Relaxed surfaces of Hf8ON2 (C2/m)

Miller indices refer to the conventional cell with roughly a = 10.1 Å, b = 7.6 Å, c = 4.8 Å, beta = 91.1°. A slab's termination, or an adsorbate's site, needn't be the most stable one. Unless it was free, the lattice is the bulk crystal's, which may come from another functional.

A (001) slab (48 Hf, 12 N and 6 O atoms), relaxed in r2SCAN+rVV10:
66
Lattice="6.2844 0 0 -2.7893 12.073 0 0 0 29.4227" pbc="T T F"
O -2.717 12.017 7.699
Hf -0.244 1.755 8.616
Hf 2.133 10.856 8.62
N 4.877 3.605 8.679
Hf 0.433 4.815 8.681
Hf 1.503 7.821 8.664
N 0.287 9.617 8.695
Hf -1.002 11.388 8.679
Hf 3.645 5.383 8.789
Hf 3.014 2.379 8.934
Hf -1.551 8.357 8.932
Hf 4.337 0.539 11.079
Hf 1.242 1.1 11.052
N 3.038 2.317 11.122
Hf 4.944 3.586 11.145
Hf 1.854 4.146 11.108
Hf -0.243 6.569 11.1
Hf 2.954 7.167 11.076
N -1.521 8.367 11.134
Hf 0.372 9.617 11.139
Hf 3.578 10.189 11.087
O 1.638 5.978 12.312
O 3.401 12.013 12.299
Hf -0.281 1.78 13.51
Hf 2.98 2.305 13.471
Hf 3.556 5.346 13.459
Hf 1.455 7.814 13.526
Hf -1.566 8.35 13.472
Hf -0.998 11.375 13.475
N 4.834 3.583 13.563
Hf 0.312 4.805 13.574
N 0.295 9.627 13.555
Hf 2.052 10.85 13.562
Hf 1.201 1.055 15.849
N 2.963 2.277 15.86
Hf 1.794 4.081 15.913
Hf -0.278 6.558 15.948
Hf 2.956 7.083 15.861
N -1.571 8.307 15.868
Hf 3.553 10.119 15.897
Hf 4.241 0.515 15.964
Hf 4.817 3.555 15.952
Hf 0.29 9.583 15.951
O 1.607 5.92 17.124
O 3.369 11.955 17.111
Hf -0.342 1.714 18.315
Hf 2.853 2.274 18.278
N 4.759 3.543 18.301
Hf 3.46 5.321 18.344
Hf 1.429 7.744 18.336
Hf -1.649 8.316 18.284
N 0.244 9.566 18.289
Hf 2.054 10.767 18.347
Hf -1.033 11.364 18.323
Hf 0.271 4.76 18.371
Hf 4.783 3.481 20.489
Hf 0.275 9.576 20.491
Hf 4.152 0.477 20.634
Hf 1.08 1.045 20.742
N 2.92 2.255 20.744
Hf -0.274 6.545 20.743
N -1.563 8.316 20.728
Hf 1.757 4.105 20.806
Hf 2.875 7.077 20.802
Hf 3.505 10.112 20.759
O 1.44 5.916 21.724

A (111) slab (24 Hf, 6 N and 3 O atoms), relaxed in r2SCAN+rVV10:
33
Lattice="6.2844 0 0 -1.8258 7.7631 0 0 0 25.7629" pbc="T T F"
Hf 0.277 3.658 7.504
Hf 3.21 3.977 8.066
Hf 1.871 1.299 8.592
N 1.356 5.017 8.684
Hf 5.035 1.68 8.91
O -1.792 7.746 9.051
Hf -0.48 6.05 9.29
Hf 2.606 6.485 9.612
N 3.218 2.588 9.723
Hf 1.289 3.564 10.555
Hf 4.385 4.052 10.828
Hf 0.23 0.67 11.204
Hf 3.244 1.135 11.523
Hf 0.148 5.96 12.308
N 1.373 2.069 12.41
Hf 3.187 6.445 12.604
O 4.537 4.74 12.881
Hf -0.397 3.034 13.159
N 1.416 7.41 13.353
Hf 2.641 3.52 13.455
Hf 1.371 0.581 14.24
Hf 4.386 1.047 14.559
Hf 4.689 5.427 14.935
Hf 1.5 5.915 15.208
N -0.429 6.892 16.04
Hf 0.183 2.994 16.151
Hf 3.27 3.43 16.473
O 4.581 1.734 16.712
Hf 5.865 0.037 16.853
N 1.433 4.462 17.079
Hf 2.745 0.417 17.171
Hf -0.421 5.502 17.697
Hf 2.513 5.821 18.259

A (100) slab (24 Hf, 6 N and 3 O atoms), relaxed in r2SCAN+rVV10:
33
Lattice="4.8086 0 0 0 7.5513 0 0 0 28.5281" pbc="T T F"
Hf 3.556 0 7.496
N 1.285 3.776 8.015
Hf 1.188 1.679 8.205
Hf 3.632 3.776 8.25
Hf 1.188 5.872 8.205
O 0.002 0 9.194
Hf 3.666 1.615 10.293
Hf 3.666 5.937 10.293
Hf 1.211 3.776 10.428
N 3.584 3.776 10.406
Hf 1.304 0 10.968
Hf 3.594 3.776 12.53
N 1.325 0 13.118
Hf 3.698 0 13.128
Hf 1.232 2.158 13.191
Hf 1.232 5.393 13.191
O 0.102 3.776 14.264
Hf 3.781 2.158 15.337
Hf 3.781 5.393 15.337
Hf 1.315 0 15.4
N 3.688 0 15.41
Hf 1.419 3.776 15.998
Hf 3.709 0 17.56
N 1.429 3.776 18.122
Hf 3.802 3.776 18.1
Hf 1.347 1.615 18.235
Hf 1.347 5.937 18.235
O 0.202 0 19.334
Hf 3.825 1.679 20.323
Hf 1.381 3.776 20.279
Hf 3.825 5.872 20.323
N 3.729 3.776 20.514
Hf 1.457 0 21.032

A (221) slab (40 Hf, 10 N and 5 O atoms), relaxed in r2SCAN+rVV10:
55
Lattice="6.2844 0 0 -1.904 11.416 0 0 0 27.784" pbc="T T F"
N 1.448 0.744 7.918
Hf 4.72 7.438 8.471
Hf -0.159 1.718 8.632
O 4.624 3.364 8.621
Hf 2.923 1.848 8.717
Hf 0.056 4.782 8.694
Hf -0.42 10.345 8.913
Hf 3.226 4.971 9.039
Hf 1.396 7.61 9.041
Hf 2.651 10.587 9.138
N 1.445 5.565 10.12
N -0.435 8.239 10.089
Hf 4.698 3.324 10.983
Hf 4.093 8.913 11.13
Hf 0.109 0.499 11.32
Hf 1.436 3.481 11.293
Hf -0.433 6.232 11.292
O 2.695 10.585 11.357
Hf 3.197 0.826 11.516
Hf 0.903 9.249 11.473
Hf 2.645 6.454 11.69
N -0.358 4.181 12.55
N 1.483 1.499 12.63
Hf 4.187 4.845 13.63
Hf 2.849 10.661 13.617
Hf -0.331 2.178 13.81
Hf 4.618 7.851 13.836
Hf 0.961 5.166 13.948
O 2.789 6.508 13.892
Hf -0.375 10.839 13.974
Hf 2.73 2.356 14.167
Hf 1.391 8.172 14.154
N 6 0.102 15.154
N -0.347 8.836 15.234
Hf 2.933 6.562 16.094
Hf 4.286 0.775 16.268
Hf 4.675 3.767 16.311
O 2.884 2.432 16.427
Hf 1.089 1.102 16.464
Hf -0.273 6.785 16.492
Hf 4.142 9.536 16.491
Hf 1.486 4.103 16.654
Hf 0.881 9.693 16.801
N -0.27 4.778 17.695
N 4.134 7.452 17.664
Hf 2.928 2.429 18.646
Hf 4.182 5.407 18.743
Hf 2.352 8.046 18.745
Hf -0.286 2.672 18.872
Hf -0.761 8.234 19.09
Hf 2.656 11.168 19.067
O 0.955 9.653 19.163
Hf -0.546 11.299 19.153
Hf 0.858 5.579 19.313
N 6.035 0.857 19.866

A (001) slab (24 Hf, 6 N and 3 O atoms), relaxed in r2SCAN+rVV10 with the first 11 atoms held:
33
Lattice="6.2844 0 0 -1.7475 6.0365 0 0 0 28.2702" pbc="T T F"
O -1.669 5.978 12.308
Hf 0.211 1.863 13.46
Hf 3.272 2.264 13.492
Hf 2.806 5.316 13.46
N 1.459 3.627 13.555
Hf -0.256 4.916 13.59
Hf 5.028 0.944 15.832
N 3.313 2.234 15.868
Hf 1.499 3.596 15.93
Hf 1.966 0.544 15.963
Hf 4.561 3.997 15.963
O 6.235 0.037 7.7
Hf 0.174 1.858 8.645
Hf -0.33 4.971 8.636
Hf 2.801 5.353 8.645
N 1.445 3.637 8.707
Hf 3.218 2.305 8.952
Hf 4.957 0.998 11.047
Hf 1.866 0.58 11.104
N 3.225 2.299 11.126
Hf 1.396 3.674 11.142
Hf 4.499 4.083 11.104
O -1.601 5.927 17.123
Hf 0.273 1.789 18.319
Hf 3.367 2.192 18.286
N 1.542 3.564 18.297
Hf 2.894 5.276 18.319
Hf -0.186 4.863 18.374
Hf 1.539 3.566 20.508
Hf 2.006 0.505 20.739
Hf 5.099 0.891 20.737
Hf 4.61 3.969 20.739
N 3.331 2.22 20.756

A (130) slab (80 Hf, 20 N and 10 O atoms), relaxed in r2SCAN+rVV10:
110
Lattice="4.8086 0 0 0.6136 31.0677 0 0 0 27.2081" pbc="T T F"
O 0.876 30.954 7.667
Hf 1.234 1.653 8.067
Hf 1.377 9.243 8.178
Hf 1.548 17.136 8.176
Hf 1.677 24.728 8.178
N 1.294 3.748 8.45
N 1.598 19.219 8.492
Hf 3.7 3.755 8.698
Hf 3.874 11.273 8.728
Hf 3.983 19.257 8.734
Hf 4.165 26.751 8.709
Hf 1.491 13.853 8.842
Hf 1.708 29.457 8.784
N 3.639 5.855 8.863
N 3.947 21.351 8.859
Hf 1.313 5.865 9.037
Hf 1.609 21.371 9.046
Hf 3.658 0.441 9.17
Hf 3.932 15.945 9.216
Hf 3.707 7.935 9.282
Hf 4.009 23.433 9.282
O 0.2 9.672 9.881
O 0.5 25.179 9.872
Hf 1.511 11.376 10.511
Hf 1.809 26.897 10.501
Hf 1.26 3.369 10.643
Hf 1.571 18.915 10.69
N 1.528 13.515 10.941
N 1.846 29.026 10.905
Hf 4.223 28.991 10.909
Hf 3.919 13.451 10.981
Hf 3.793 5.486 11.118
Hf 4.097 21.016 11.14
Hf 1.303 8.144 11.223
Hf 1.606 23.651 11.229
Hf 1.202 0.174 11.292
N 3.587 0.162 11.338
Hf 1.521 15.727 11.321
N 3.912 15.684 11.374
Hf 3.612 2.278 11.749
Hf 3.851 10.234 11.69
Hf 4.154 25.75 11.673
Hf 3.928 17.816 11.764
O 0.094 3.931 12.401
O 0.396 19.469 12.44
Hf 1.402 5.607 12.99
Hf 1.483 13.161 13.05
Hf 1.703 21.139 13.032
Hf 1.795 28.698 13.021
N 1.437 7.715 13.381
Hf 3.81 7.712 13.445
N 1.745 23.251 13.394
Hf 3.994 15.251 13.508
Hf 4.116 23.247 13.466
Hf 4.299 30.784 13.477
Hf 1.224 2.402 13.7
Hf 1.533 17.936 13.732
Hf 1.715 25.473 13.742
Hf 1.408 9.941 13.763
N 3.78 9.938 13.827
N 4.087 25.47 13.814
Hf 3.734 4.492 14.158
Hf 3.816 12.046 14.218
Hf 4.037 20.022 14.187
Hf 4.128 27.581 14.176
O 0.315 13.721 14.807
O 0.627 29.251 14.768
Hf 1.904 30.904 15.444
Hf 1.367 7.419 15.518
Hf 1.605 15.375 15.459
Hf 1.677 22.971 15.535
N 1.306 1.969 15.834
Hf 3.696 1.926 15.887
N 1.631 17.491 15.87
Hf 4.016 17.479 15.916
Hf 3.914 9.508 15.986
Hf 4.225 25.069 15.979
Hf 1.424 12.167 16.09
Hf 1.735 27.705 16.069
Hf 1.298 4.202 16.227
N 3.69 4.137 16.267
Hf 1.609 19.729 16.299
N 3.986 19.695 16.303
Hf 4.26 29.806 16.518
Hf 3.957 14.284 16.565
Hf 3.706 6.277 16.697
Hf 4.022 21.824 16.707
O 0.209 7.981 17.327
O 0.523 23.542 17.336
Hf 1.511 9.717 17.926
Hf 1.822 25.287 17.926
Hf 1.286 1.708 17.992
Hf 1.56 17.212 18.038
Hf 3.904 11.788 18.172
Hf 4.222 27.349 18.162
N 1.579 11.797 18.345
N 1.884 27.37 18.349
Hf 3.726 3.8 18.366
Hf 4.123 19.264 18.424
Hf 1.344 6.38 18.48
Hf 1.517 13.898 18.51
Hf 1.666 21.969 18.499
Hf 1.848 29.463 18.474
N 4.234 29.501 18.716
N 3.924 13.905 18.758
Hf 3.669 0.517 19.033
Hf 3.841 8.41 19.03
Hf 4.154 23.992 19.03
Hf 3.983 15.999 19.141
O 4.955 17.766 19.541

A (11-2) slab (40 Hf, 10 N and 5 O atoms), relaxed in r2SCAN+rVV10:
55
Lattice="6.2844 0 0 -2.8676 12.9404 0 0 0 25.8241" pbc="T T F"
Hf 3.805 5.47 7.749
Hf 0.491 4.869 7.799
Hf 3.723 10.945 7.968
N 4.945 3.79 8.25
O 0.136 0.017 8.45
Hf 0.314 10.308 8.494
N -1.551 9.205 8.678
Hf -0.203 2.059 8.785
Hf 3.047 2.788 8.868
Hf 2.897 8.103 8.955
Hf -0.353 7.479 9.347
Hf -0.985 12.821 9.731
Hf 2.074 12.338 9.961
Hf 1.924 5.253 10.199
Hf 4.994 4.657 10.524
N 0.287 11.213 10.526
O 1.665 7.37 10.618
N 3.051 3.511 10.938
Hf -1.62 10.013 10.938
Hf 1.46 9.482 11.118
Hf 1.252 2.365 11.306
Hf 4.36 1.869 11.579
Hf 3.612 7.208 11.906
Hf 0.358 6.733 12.261
Hf -2.759 12.52 12.466
N 4.867 5.579 12.697
Hf 0.277 12.016 12.707
O -0.078 1.731 12.912
Hf 2.983 4.387 13.117
N -1.607 10.824 13.127
Hf -0.265 3.884 13.358
Hf 2.902 9.67 13.564
Hf -0.352 9.196 13.919
Hf 1.768 1.594 14.246
Hf 4.876 1.098 14.518
Hf 1.8 6.921 14.706
Hf -1.404 6.39 14.886
N 0.209 12.892 14.886
O 1.595 9.034 15.206
N 2.973 5.19 15.298
Hf -1.734 11.746 15.3
Hf 1.336 11.151 15.626
Hf 1.186 4.065 15.863
Hf 4.245 3.583 16.093
Hf 3.614 8.924 16.477
Hf 0.363 8.3 16.869
Hf 3.08 0.674 16.956
Hf 0.046 1.404 17.039
N -1.473 7.198 17.146
Hf 2.946 6.095 17.33
O -0.293 3.446 17.374
N -1.685 12.614 17.574
Hf -0.463 5.458 17.856
Hf 2.769 11.534 18.026
Hf -0.545 10.934 18.075

A (110) slab (32 Hf, 8 N and 4 O atoms), relaxed in r2SCAN+rVV10:
44
Lattice="4.8086 0 0 0.2045 12.5671 0 0 0 27.0721" pbc="T T F"
O 0.401 12.387 7.638
Hf 1.336 4.414 8.148
Hf 1.37 10.696 8.187
Hf 1.211 1.307 8.592
Hf 1.354 7.451 8.718
Hf 3.738 6.02 9.296
Hf 3.836 12.315 9.261
N 1.327 3.107 9.831
N 1.436 9.312 9.834
Hf 3.705 3.055 9.942
Hf 3.82 9.339 9.952
N 3.709 4.925 11.161
Hf 1.326 4.966 11.151
Hf 1.399 11.217 11.153
N 3.78 11.217 11.156
Hf 1.26 1.911 11.649
Hf 1.375 8.202 11.705
Hf 3.606 0.432 12.336
Hf 3.724 6.727 12.351
Hf 3.788 3.656 12.925
Hf 3.896 9.949 12.942
O 0.101 1.741 13.516
O 0.205 8.035 13.556
Hf 1.328 6.12 14.147
Hf 1.424 12.394 14.13
Hf 1.391 3.049 14.721
Hf 1.509 9.344 14.736
Hf 3.74 1.574 15.367
Hf 3.855 7.865 15.423
Hf 3.79 4.809 15.921
N 1.406 4.851 15.911
N 1.54 11.125 15.916
Hf 3.921 11.126 15.919
Hf 1.295 0.437 17.12
Hf 1.41 6.72 17.13
N 3.679 0.464 17.238
N 3.788 6.668 17.241
Hf 1.378 3.756 17.776
Hf 1.484 10.027 17.811
Hf 3.761 2.325 18.355
Hf 3.904 8.468 18.48
Hf 3.779 5.362 18.924
Hf 3.95 11.647 18.885
O 4.919 9.956 19.434

A (11-1) slab (48 Hf, 12 N and 6 O atoms), relaxed in r2SCAN+rVV10:
66
Lattice="6.2844 0 0 -2.9459 15.3422 0 0 0 26.3495" pbc="T T F"
O -2.801 15.137 7.629
Hf 1.91 5.565 7.753
Hf 3.547 13.144 7.753
Hf 4.887 5.193 8.348
Hf 0.23 12.862 8.358
Hf 3.541 7.824 8.746
Hf 1.789 0.197 8.775
N 3.018 4.18 8.89
N -1.562 11.745 8.879
Hf 1.954 15.316 9.047
Hf 0.429 7.559 9.18
Hf 1.229 3.119 9.478
Hf 2.992 10.661 9.539
Hf 4.261 2.799 10.027
N 4.843 6.639 10.004
Hf -0.265 10.43 10.004
N 0.232 14.322 10.002
Hf 2.941 5.582 10.813
Hf -1.624 13.219 10.821
Hf 1.488 12.833 11.01
Hf -0.235 5.154 11.063
O -0.079 2.96 11.245
O 1.614 10.639 11.259
Hf 0.101 0.773 11.459
Hf 1.765 8.45 11.535
Hf 3.162 0.349 11.842
Hf -1.471 8.048 11.817
Hf 1.814 3.183 12.514
Hf 3.474 10.864 12.544
N 2.953 7.024 12.641
N -1.662 14.697 12.623
Hf 4.862 2.852 12.979
Hf 0.243 10.565 12.965
Hf 1.192 6.007 13.385
Hf 2.856 13.72 13.37
N 3.097 1.876 13.726
N -1.518 9.549 13.708
Hf 4.245 5.709 13.806
Hf -0.379 13.389 13.835
Hf 1.218 0.881 14.508
Hf 2.905 8.525 14.532
Hf -0.33 8.122 14.815
Hf 4.28 0.457 14.891
O -0.179 5.933 15.091
O 1.514 13.613 15.105
Hf -0.054 3.739 15.34
Hf 1.669 11.419 15.286
Hf 3.058 3.354 15.528
Hf -1.507 10.991 15.537
N 1.203 2.25 16.348
Hf 1.699 6.142 16.345
N 2.876 9.933 16.346
Hf 3.458 13.774 16.322
Hf 4.727 5.912 16.811
Hf 0.205 13.453 16.871
Hf 1.006 9.014 17.169
Hf 5.765 1.256 17.302
N 2.997 4.828 17.47
N -1.583 12.392 17.459
Hf 2.591 1.033 17.575
Hf 4.177 8.748 17.603
Hf 1.204 3.71 17.991
Hf 2.832 11.38 18.001
Hf 4.172 3.428 18.596
Hf -0.476 11.007 18.596
O 4.235 1.435 18.721

A (22-1) slab (32 Hf, 8 N and 4 O atoms), relaxed in r2SCAN+rVV10 with the first 19 atoms held:
44
Lattice="6.2844 0 0 1.591 11.2909 0 0 0 25.4531" pbc="T T F"
Hf 1.257 7.591 11.15
Hf 6.339 2.074 11.189
Hf 1.731 4.698 11.324
Hf 2.934 10.353 11.37
Hf 3.116 1.837 11.513
Hf 4.319 7.492 11.559
Hf 4.793 4.599 11.733
Hf 5.995 10.115 11.694
N 1.303 1.069 12.641
O 6.128 8.126 12.727
N 3.078 3.893 12.813
Hf 5.872 0.363 13.72
Hf 6.261 6.137 13.759
Hf 1.265 3.125 13.94
Hf 1.653 8.761 13.894
Hf 2.649 0.264 14.129
Hf 3.038 5.9 14.083
Hf 4.326 2.888 14.264
Hf 4.715 8.662 14.303
N 2.983 4.45 7.921
Hf 1.329 3.534 8.526
Hf 1.814 9.238 8.537
Hf 1.862 0.534 8.707
Hf 4.437 3.475 8.9
Hf 3.027 6.299 8.89
Hf 4.78 9.067 9.087
Hf 5.03 0.431 9.173
Hf 6.108 6.069 9.205
N 2.959 8.366 10.1
O 6.229 4.046 10.184
N 4.767 11.135 10.232
N 1.222 5.101 15.205
O 4.437 0.902 15.275
N 3.016 7.905 15.343
Hf 1.221 7.154 16.325
Hf 6.136 10.149 16.25
Hf 5.768 4.496 16.4
Hf 6.237 1.459 16.535
Hf 2.937 9.941 16.575
Hf 2.614 4.393 16.735
Hf 3.046 1.383 16.925
Hf 4.229 7.058 16.925
N 1.389 0.483 17.545
O 4.265 5.176 17.66

A (310) slab (32 Hf, 8 N and 4 O atoms), relaxed in r2SCAN+rVV10:
44
Lattice="4.8086 0 0 0.1023 12.3907 0 0 0 27.1213" pbc="T T F"
Hf 1.103 3.613 7.538
Hf 3.536 1.715 8.125
N 3.489 12.019 8.482
Hf 1.055 6.494 8.76
Hf 1.18 12.074 8.782
O 4.718 8.197 9.04
Hf 3.614 9.986 9.023
N 1.168 4.455 9.431
Hf 3.534 4.461 9.462
Hf 1.031 2.378 10.257
Hf 1.216 9.221 10.448
Hf 3.457 0.352 10.629
Hf 3.553 7.267 10.638
Hf 1.1 5.226 11.531
N 3.47 5.261 11.556
Hf 1.212 11.974 11.893
O 4.722 1.393 12.068
Hf 3.544 3.217 12.247
N 1.227 9.942 12.51
Hf 3.616 9.959 12.474
Hf 1.113 7.934 13.311
Hf 3.505 6.021 13.533
Hf 1.201 2.298 13.588
Hf 3.593 0.385 13.81
Hf 1.193 10.75 14.647
N 3.581 10.767 14.611
Hf 1.162 5.102 14.874
O 4.793 6.926 15.053
Hf 3.596 8.735 15.228
N 1.236 3.058 15.565
Hf 3.606 3.093 15.591
Hf 1.153 1.052 16.484
Hf 1.25 7.967 16.493
Hf 3.592 11.489 16.673
Hf 3.675 5.941 16.864
Hf 1.172 3.858 17.659
N 3.538 3.864 17.69
O 4.797 0.121 18.081
Hf 1.194 10.723 18.098
Hf 3.628 8.636 18.34
Hf 3.651 1.824 18.362
N 1.319 8.691 18.639
Hf 1.17 6.604 18.996
Hf 3.603 4.706 19.583

A (31-1) slab (32 Hf, 8 N and 4 O atoms), relaxed in r2SCAN+rVV10:
44
Lattice="7.8506 0 0 -0.7491 8.921 0 0 0 25.0019" pbc="T T F"
Hf 0.456 2.057 7.975
N 4.828 2.385 8.016
Hf 3.85 6.566 8.09
Hf 5.613 0.577 8.368
O 7.842 0.027 8.458
Hf 1.146 5.185 8.613
Hf 6.033 3.843 8.839
Hf 1.462 8.355 8.865
Hf 3.05 2.488 8.96
Hf 6.544 6.952 9.181
N 2.545 6.68 9.748
N -0.406 5.214 10.143
Hf 3.437 4.897 10.621
Hf 7.576 0.523 10.67
Hf 0.652 3.419 10.907
Hf 4.016 8.004 10.996
O 2.894 2.834 11.14
Hf 1.023 6.619 11.406
Hf 5.095 2.218 11.476
Hf 6.039 5.163 11.73
Hf 2.342 0.796 11.796
N 6.175 0.532 12.316
N 2.473 7.97 12.686
Hf 6.306 7.706 13.206
Hf 2.609 3.339 13.271
Hf 3.553 6.284 13.525
Hf 7.625 1.883 13.596
O 5.754 5.668 13.862
Hf 4.632 0.498 14.006
Hf 0.145 5.083 14.094
Hf 1.072 7.979 14.332
Hf 5.211 3.605 14.381
N 1.204 3.288 14.859
N 6.103 1.822 15.254
Hf 2.104 1.55 15.821
Hf 5.598 6.014 16.042
Hf 7.186 0.147 16.137
Hf 2.615 4.659 16.163
Hf 7.502 3.317 16.389
O 0.806 8.475 16.544
Hf 3.035 7.925 16.633
Hf 4.798 1.936 16.912
N 3.82 6.116 16.986
Hf 0.342 6.445 17.027

A (20-1) slab (24 Hf, 6 N and 3 O atoms), relaxed in r2SCAN+rVV10:
33
Lattice="7.5513 0 0 -3.7757 6.8831 0 0 0 25.3309" pbc="T T F"
Hf 3.776 3.077 7.806
Hf 3.776 0.029 7.874
Hf -2.2 5.287 9.075
Hf 2.2 5.287 9.075
O 3.776 6.853 9.072
Hf 1.611 1.485 9.221
Hf 5.94 1.485 9.221
N 0 5.283 9.163
N 3.776 1.653 9.403
Hf 0 3.613 10.467
Hf 3.776 0.01 10.913
Hf 3.776 3.3 10.964
Hf 3.776 6.523 11.283
N 3.776 1.638 12.565
Hf 1.613 1.734 12.582
Hf 5.939 1.734 12.582
O 0 3.288 12.665
Hf -1.613 4.842 12.749
Hf 1.613 4.842 12.749
N 3.776 4.937 12.766
Hf 3.776 0.053 14.048
Hf 3.776 3.275 14.367
Hf 3.776 6.566 14.418
Hf 0 2.963 14.864
N 3.776 4.922 15.928
Hf -1.611 5.091 16.11
Hf 1.611 5.091 16.11
N 0 1.293 16.168
Hf 2.2 1.289 16.256
Hf 5.351 1.289 16.256
O 0 6.606 16.259
Hf 3.776 3.499 17.525
Hf 3.776 6.547 17.457

A (021) slab (32 Hf, 8 N and 4 O atoms), relaxed in r2SCAN+rVV10:
44
Lattice="7.8506 0 0 1.5464 7.8236 0 0 0 25.8812" pbc="T T F"
Hf 2.329 4.534 7.546
Hf 4.923 6.013 7.769
N 8.839 6.026 7.89
Hf 0.771 2.097 8.038
Hf 7.592 7.66 8.021
O 2.848 2.586 8.437
Hf 5.01 3.041 8.827
Hf 7.555 4.829 9.278
Hf 3.357 0.661 9.379
N 6.137 6.634 9.377
Hf 2.246 6.952 9.426
Hf 7.387 1.937 10.507
Hf 2.234 3.417 10.454
N 6.075 3.639 10.642
Hf 4.723 5.441 10.795
Hf 7.297 7.335 11.031
O 0.016 0.016 11.451
Hf 2.106 0.464 11.98
Hf 4.636 2.405 12.077
N 3.248 4.164 12.248
Hf 1.924 5.854 12.298
Hf 7.119 4.371 12.438
Hf 7.246 1.004 13.444
N 3.267 1.211 13.633
Hf 6.137 7.345 13.583
Hf 1.878 2.97 13.804
Hf 4.408 4.911 13.902
O 6.498 5.359 14.43
Hf 8.614 5.863 14.85
Hf 3.337 7.758 15.086
N 0.439 1.736 15.239
Hf 4.28 1.958 15.427
Hf 6.978 3.438 15.374
Hf 3.157 4.714 16.502
Hf 5.814 6.247 16.456
N 1.924 6.564 16.504
Hf 6.81 0.546 16.603
Hf 1.504 2.334 17.055
O 3.666 2.789 17.444
Hf 5.743 3.278 17.844
Hf 8.32 5.539 17.86
N 7.073 7.172 17.991
Hf 3.138 7.185 18.113
Hf 4.185 0.841 18.335

A (40-1) slab (40 Hf, 10 N and 5 O atoms), relaxed in r2SCAN+rVV10:
55
Lattice="7.5513 0 0 -3.7757 10.7592 0 0 0 25.3358" pbc="T T F"
Hf 0 2.918 7.779
Hf -2.064 7.975 7.81
Hf 2.064 7.975 7.81
N 0 8.338 7.841
Hf 3.776 2.543 8.025
O 3.776 6.491 8.062
Hf 3.776 10.299 8.294
N 0 4.84 8.638
Hf 2.198 4.996 8.622
Hf 5.353 4.996 8.622
Hf 0 10.172 8.983
Hf 0 6.946 9.748
N 3.776 1.622 9.91
Hf 1.586 1.495 9.959
Hf 5.965 1.495 9.959
Hf 3.776 6.838 10.301
O 3.776 10.726 10.405
Hf 0 3.886 10.583
Hf -2.157 9.22 10.843
Hf 2.157 9.22 10.843
N 0 9.139 10.876
Hf 3.776 3.706 11.076
Hf 3.776 0.561 11.975
Hf -1.629 5.761 12.24
Hf 1.629 5.761 12.24
N 3.776 5.862 12.235
Hf 0 0.35 12.56
O 0 4.252 12.668
Hf 0 8.154 12.776
N 3.776 2.643 13.101
Hf 1.629 2.744 13.096
Hf 5.922 2.744 13.096
Hf 3.776 7.943 13.361
Hf 3.776 4.799 14.259
Hf -1.618 10.044 14.493
Hf 1.618 10.044 14.493
N 3.776 10.125 14.459
Hf 0 4.619 14.753
O 0 8.538 14.931
Hf 3.776 1.667 15.035
N 3.776 6.882 15.426
Hf -1.586 7.009 15.377
Hf 1.586 7.009 15.377
Hf 0 1.559 15.588
Hf 3.776 9.092 16.353
Hf 2.198 3.509 16.714
Hf 5.353 3.509 16.714
N 0 3.665 16.698
Hf 0 8.965 17.042
O 3.776 2.014 17.274
Hf 3.776 5.962 17.311
N 0 0.167 17.495
Hf 2.064 0.529 17.526
Hf 5.487 0.529 17.526
Hf 0 5.587 17.557

A (132) slab (48 Hf, 12 N and 6 O atoms), relaxed in r2SCAN+rVV10:
66
Lattice="7.9749 0 0 -0.0836 13.3836 0 0 0 26.1812" pbc="T T F"
Hf 5.113 4.535 7.795
Hf 3.306 6.836 8.232
O 1.426 5.843 8.752
N 4.525 8.354 8.826
Hf 4.624 1.68 8.905
Hf 2.384 3.715 8.87
Hf 0.62 8.001 8.906
N 6.067 3.304 9.142
Hf 5.781 9.975 9.11
Hf 3.39 11.804 9.136
Hf 7.582 4.882 9.404
Hf 1.961 0.695 10.018
Hf 5.808 7.154 10.076
Hf 7.179 2.053 10.436
N 3.247 2.433 10.4
O -0.074 13.319 10.448
Hf 3.147 9.066 10.458
Hf 0.664 11.107 10.487
N 4.508 10.901 10.72
Hf 4.66 4.259 10.801
Hf 5.911 12.57 10.837
Hf 2.08 6.087 10.909
Hf 0.398 8.335 11.747
Hf 4.392 1.352 11.894
Hf 1.781 3.257 12.006
N 1.714 9.997 12.092
O 6.412 7.512 12.205
Hf 5.637 9.742 12.214
Hf 7.21 5.34 12.316
Hf 3.086 11.748 12.346
N 3.14 5.041 12.476
Hf 0.638 0.202 12.58
Hf 4.473 6.713 12.763
Hf 6.994 2.432 13.418
Hf 2.853 8.943 13.601
N 0.351 4.105 13.706
Hf 0.322 10.781 13.836
Hf 4.256 3.805 13.865
O 5.054 1.633 13.976
Hf 5.746 12.787 13.967
N 1.694 12.532 14.089
Hf 1.711 5.888 14.175
Hf 7.075 7.793 14.287
Hf 3.094 0.81 14.434
Hf 1.411 3.058 15.272
Hf 5.472 9.959 15.344
Hf 6.806 4.886 15.381
N 6.875 11.628 15.461
Hf 0.345 0.079 15.723
Hf 4.287 7.092 15.745
O 3.482 9.21 15.733
Hf 2.744 11.422 15.694
N 0.244 6.712 15.781
Hf 5.659 1.991 16.105
Hf 1.531 8.45 16.163
Hf 3.884 4.263 16.777
N 5.399 5.841 17.04
Hf 0.018 10.725 17.045
Hf 5.602 12.554 17.071
Hf 2.871 1.145 17.275
Hf 1.107 5.43 17.311
Hf 6.842 7.465 17.277
N 6.942 0.792 17.355
O 2.066 3.302 17.429
Hf 0.185 2.309 17.949
Hf 6.354 4.61 18.386
